Relaxed structures from a DFT study of the reaction Hf-O-H* + GaMe3 → Hf-O-GaMe2* + CH4 (next cycle's ligand exchange; following O-H* + HfCl4 → O-HfCl3* + HCl and then O-HfCl3* + H2O → O-HfCl2(OH)* + HCl and then O-HfCl2(OH)* + H2O → O-HfCl(OH)2* + HCl and then O-HfCl(OH)2* + H2O → O-Hf(OH)3* + HCl; the grafted Hf is bonded to one O and one OH of the surface) on α-cristobalite SiO2(101) with 4.9 single silanols per nm²

They can include metastable forms and reference structures, such as a clean host or a free molecule. Learned potentials proposed many of the starting structures, and made any amorphous part.

A slab (C2GaH23HfO67Si32), relaxed in r2SCAN+rVV10 with the first 40 atoms held:
126
Lattice="12.8567 0 0 -2.0524 12.6918 0 0 0 27.5" pbc="T T F"
H 7.08 2.814 6
H 3.353 5.987 6
H -0.375 9.16 6
H 8.755 12.333 6
H 1.73 0.184 6.474
H 10.859 3.357 6.474
H 7.132 6.53 6.474
H 3.405 9.703 6.474
O 5.86 1.102 7.332
O 2.133 4.275 7.332
O 11.262 7.448 7.332
O 7.535 10.621 7.332
Si 6.589 2.542 7.355
Si 2.862 5.715 7.355
Si -0.866 8.888 7.355
Si 8.264 12.061 7.355
Si 2.254 0.294 7.843
O 9.266 0.518 7.774
Si 11.383 3.467 7.843
O 5.539 3.691 7.774
Si 7.656 6.64 7.843
O 1.812 6.864 7.774
Si 3.929 9.813 7.843
O 10.942 10.037 7.774
O 0 2.816 7.898
O 9.129 5.989 7.898
O 5.402 9.162 7.898
O 1.675 12.335 7.898
Si 5.232 0.017 8.345
O 2.383 1.84 8.29
Si 1.505 3.19 8.345
O 11.512 5.013 8.29
Si 10.634 6.363 8.345
O 7.785 8.186 8.29
Si 6.907 9.536 8.345
O 4.058 11.358 8.29
O 7.806 2.577 8.414
O 4.078 5.75 8.414
O 0.351 8.923 8.414
O 9.48 12.096 8.414
Si 9.109 1.721 8.847
Si 1.649 8.062 8.848
Si 10.778 11.238 8.849
O 10.408 2.677 8.864
Si 5.377 4.893 8.854
O 6.68 5.847 8.863
O 2.95 9.022 8.864
O -0.774 12.192 8.864
O 5.25 0.663 9.827
O 1.542 3.831 9.825
O 10.637 7.012 9.823
O 6.921 10.156 9.835
O 8.948 1.133 10.345
O 1.454 7.449 10.327
O 10.568 10.66 10.34
O 5.185 4.32 10.351
O 0.101 2.173 11.243
O 1.752 11.698 11.24
Si 4.575 0.426 11.27
Si 0.886 3.59 11.275
O 9.192 5.389 11.282
Si 9.991 6.796 11.285
O 5.467 8.531 11.323
Si 6.288 9.919 11.295
O 3.582 1.633 11.645
O -0.133 4.794 11.613
O 8.995 8.016 11.641
O 5.288 11.157 11.629
Si 1.958 7.662 11.85
Si 9.459 1.392 11.861
Si 5.688 4.532 11.878
Si 11.095 10.866 11.856
O -0.302 10.206 12.034
O 10.911 0.754 12.14
O 7.152 3.884 12.084
O 3.42 7.03 12.086
O 9.566 2.958 12.201
O 2.097 9.239 12.174
O -1.605 12.433 12.215
O 5.818 6.094 12.257
Si 1.235 10.596 12.318
O 5.758 0.433 12.391
Si 12.468 1.113 12.372
O 2.036 3.596 12.412
Si 8.682 4.304 12.376
O 11.175 6.792 12.384
Si 4.947 7.446 12.427
O 7.449 9.97 12.416
Si 5.076 12.344 12.687
O 8.383 0.638 12.821
Si 3.371 2.765 12.797
O 4.649 3.755 12.844
Si -0.37 5.926 12.751
O 0.905 6.922 12.827
Si 8.791 9.135 12.803
O 10.057 10.136 12.85
O -0.151 1.758 13.849
O 1.491 11.197 13.79
O 8.81 4.891 13.878
O 5.205 8.017 13.909
H 0.757 1.726 14.18
O 3.052 2.102 14.236
H 9.689 5.122 14.199
O -0.709 5.23 14.181
O 4.775 11.66 14.181
O 8.633 8.493 14.275
H -0.322 4.369 14.363
H 4.592 8.595 14.443
H 5.261 10.852 14.411
H 7.812 8.021 14.454
H 3.728 1.589 14.723
Hf 2.781 11.289 15.236
H 1.127 7.77 15.413
O 3.799 9.64 15.447
O 4.914 0.529 15.699
H 2.289 6.517 15.835
H 5.533 1.142 16.095
C 1.731 7.37 16.227
Ga 2.947 8.731 16.898
O 1.828 10.536 16.858
H 1.059 7.002 17.004
H 1.134 10.836 17.445
H 4.808 8.123 18.519
C 4.018 8.876 18.519
H 4.487 9.858 18.581
H 3.413 8.723 19.415

A slab (C2GaH23HfO67Si32), relaxed in r2SCAN+rVV10 with the first 40 atoms held:
126
Lattice="12.8567 0 0 -2.0524 12.6918 0 0 0 27.5" pbc="T T F"
H 7.08 2.814 6
H 3.353 5.987 6
H -0.375 9.16 6
H 8.755 12.333 6
H 1.73 0.184 6.474
H 10.859 3.357 6.474
H 7.132 6.53 6.474
H 3.405 9.703 6.474
O 5.86 1.102 7.332
O 2.133 4.275 7.332
O 11.262 7.448 7.332
O 7.535 10.621 7.332
Si 6.589 2.542 7.355
Si 2.862 5.715 7.355
Si -0.866 8.888 7.355
Si 8.264 12.061 7.355
Si 2.254 0.294 7.843
O 9.266 0.518 7.774
Si 11.383 3.467 7.843
O 5.539 3.691 7.774
Si 7.656 6.64 7.843
O 1.812 6.864 7.774
Si 3.929 9.813 7.843
O 10.942 10.037 7.774
O 0 2.816 7.898
O 9.129 5.989 7.898
O 5.402 9.162 7.898
O 1.675 12.335 7.898
Si 5.232 0.017 8.345
O 2.383 1.84 8.29
Si 1.505 3.19 8.345
O 11.512 5.013 8.29
Si 10.634 6.363 8.345
O 7.785 8.186 8.29
Si 6.907 9.536 8.345
O 4.058 11.358 8.29
O 7.806 2.577 8.414
O 4.078 5.75 8.414
O 0.351 8.923 8.414
O 9.48 12.096 8.414
Si 9.109 1.721 8.847
Si 1.649 8.062 8.848
Si 10.779 11.238 8.849
O 10.408 2.677 8.864
Si 5.377 4.893 8.854
O 6.68 5.848 8.862
O 2.95 9.022 8.864
O -0.774 12.191 8.864
O 5.251 0.664 9.826
O 1.543 3.83 9.826
O 10.637 7.013 9.823
O 6.92 10.156 9.835
O 8.948 1.132 10.345
O 1.454 7.448 10.328
O 10.567 10.66 10.339
O 5.186 4.32 10.352
O 0.104 2.172 11.244
O 1.757 11.695 11.236
Si 4.577 0.425 11.269
Si 0.888 3.589 11.276
O 9.195 5.388 11.282
Si 9.992 6.796 11.285
O 5.47 8.529 11.324
Si 6.29 9.918 11.297
O 3.581 1.629 11.646
O -0.13 4.794 11.615
O 8.994 8.014 11.642
O 5.288 11.154 11.632
Si 9.461 1.391 11.859
Si 5.69 4.53 11.879
Si 1.959 7.66 11.85
Si 11.096 10.865 11.855
O -0.299 10.205 12.027
O 10.913 0.752 12.137
O 7.155 3.885 12.085
O 3.421 7.028 12.083
O 9.569 2.956 12.2
O 2.098 9.236 12.175
O -1.604 12.432 12.216
O 5.818 6.091 12.261
Si 1.237 10.594 12.313
O 5.76 0.435 12.389
Si 12.47 1.111 12.371
O 2.039 3.595 12.413
Si 8.686 4.303 12.376
O 11.178 6.794 12.382
Si 4.947 7.445 12.428
O 7.452 9.97 12.416
Si 5.077 12.344 12.688
O 8.387 0.636 12.821
Si 3.373 2.762 12.797
O 4.651 3.75 12.844
Si -0.369 5.926 12.752
O 0.906 6.92 12.83
Si 8.792 9.134 12.803
O 10.06 10.134 12.85
O -0.152 1.756 13.849
O 1.491 11.199 13.784
O 8.817 4.889 13.878
O 5.202 8.013 13.911
H 0.755 1.724 14.181
O 3.052 2.099 14.237
H 9.699 5.112 14.199
O -0.715 5.229 14.179
O 4.774 11.668 14.184
O 8.635 8.493 14.276
H -0.321 4.372 14.367
H 4.593 8.596 14.443
H 5.262 10.865 14.423
H 7.818 8.016 14.454
H 3.727 1.588 14.728
Hf 2.776 11.285 15.236
O 3.808 9.647 15.453
H 1.099 7.698 15.552
O 4.913 0.521 15.711
H 2.447 6.578 15.715
H 5.557 1.128 16.075
C 1.839 7.31 16.253
O 1.809 10.513 16.841
Ga 2.976 8.743 16.917
H 1.316 6.789 17.056
H 1.112 10.805 17.429
C 4.021 8.963 18.548
H 4.849 8.253 18.568
H 4.439 9.97 18.599
H 3.416 8.794 19.44

A slab (C2GaH23HfO67Si32), relaxed in r2SCAN+rVV10 with the first 40 atoms held:
126
Lattice="12.8567 0 0 -2.0524 12.6918 0 0 0 27.5" pbc="T T F"
H 7.08 2.814 6
H 3.353 5.987 6
H -0.375 9.16 6
H 8.755 12.333 6
H 1.73 0.184 6.474
H 10.859 3.357 6.474
H 7.132 6.53 6.474
H 3.405 9.703 6.474
O 5.86 1.102 7.332
O 2.133 4.275 7.332
O 11.262 7.448 7.332
O 7.535 10.621 7.332
Si 6.589 2.542 7.355
Si 2.862 5.715 7.355
Si -0.866 8.888 7.355
Si 8.264 12.061 7.355
Si 2.254 0.294 7.843
O 9.266 0.518 7.774
Si 11.383 3.467 7.843
O 5.539 3.691 7.774
Si 7.656 6.64 7.843
O 1.812 6.864 7.774
Si 3.929 9.813 7.843
O 10.942 10.037 7.774
O 0 2.816 7.898
O 9.129 5.989 7.898
O 5.402 9.162 7.898
O 1.675 12.335 7.898
Si 5.232 0.017 8.345
O 2.383 1.84 8.29
Si 1.505 3.19 8.345
O 11.512 5.013 8.29
Si 10.634 6.363 8.345
O 7.785 8.186 8.29
Si 6.907 9.536 8.345
O 4.058 11.358 8.29
O 7.806 2.577 8.414
O 4.078 5.75 8.414
O 0.351 8.923 8.414
O 9.48 12.096 8.414
Si 9.103 1.721 8.843
Si 1.649 8.062 8.849
O 10.408 2.67 8.866
Si 5.378 4.892 8.853
O 6.68 5.849 8.862
O 2.951 9.02 8.865
Si 10.779 11.24 8.851
O -0.772 12.191 8.865
O 5.253 0.656 9.829
O 1.563 3.818 9.829
O 10.644 7.006 9.827
O 6.939 10.156 9.835
O 8.877 1.13 10.328
O 5.199 4.316 10.349
O 1.449 7.453 10.332
O 10.574 10.691 10.356
O 0.12 2.151 11.23
Si 4.607 0.408 11.284
Si 0.923 3.559 11.284
O 9.252 5.339 11.286
Si 10.027 6.759 11.297
O 5.508 8.495 11.296
Si 6.312 9.893 11.292
O 1.798 11.669 11.253
O -0.104 4.76 11.614
O 5.296 11.108 11.639
O 3.604 1.599 11.676
O 9.018 7.963 11.675
Si 9.446 1.339 11.825
Si 5.713 4.51 11.874
Si 1.969 7.641 11.852
Si -1.755 10.877 11.874
O 10.904 0.672 11.963
O -0.289 10.225 12.039
O 7.183 3.869 12.069
O 3.441 7.02 12.055
O 9.583 2.895 12.209
O 2.093 9.212 12.21
Si 12.418 1.106 12.33
O 5.842 6.072 12.264
Si 1.256 10.588 12.334
O -1.625 12.432 12.308
O 5.8 0.411 12.392
O 2.068 3.56 12.422
Si 8.719 4.257 12.373
O 11.222 6.766 12.386
Si 4.969 7.423 12.399
O 7.476 9.933 12.412
Si 5.093 12.289 12.71
O 8.419 0.57 12.825
Si 3.403 2.735 12.83
O 4.68 3.734 12.838
Si -0.335 5.881 12.76
O 0.943 6.875 12.839
Si 8.815 9.104 12.812
O 10.08 10.108 12.861
O 12.506 1.865 13.768
O 1.48 11.178 13.813
O 8.854 4.845 13.876
O 5.218 8.01 13.882
H 9.743 5.032 14.202
O -0.668 5.16 14.178
O 4.789 11.614 14.194
O 3.148 2.1 14.283
H -0.354 4.255 14.283
O 8.665 8.493 14.302
H -0.39 8.551 14.414
H 4.609 8.577 14.399
H -0.019 1.358 14.518
H 7.883 7.96 14.474
H 5.328 10.858 14.463
H 3.853 1.632 14.778
H 1.379 0.251 15.248
H 10.604 12.072 15.204
Hf 2.687 11.326 15.364
H 11.102 8.496 15.522
C -0.69 8.718 15.451
O 3.852 9.682 15.594
O 5.022 0.58 15.676
H 5.83 1.094 15.714
C -1.326 12.228 15.758
Ga -0.319 10.567 15.89
H -0.122 8.037 16.083
H 3.579 9.047 16.262
O 1.338 10.885 16.615
H -1.556 12.616 16.752
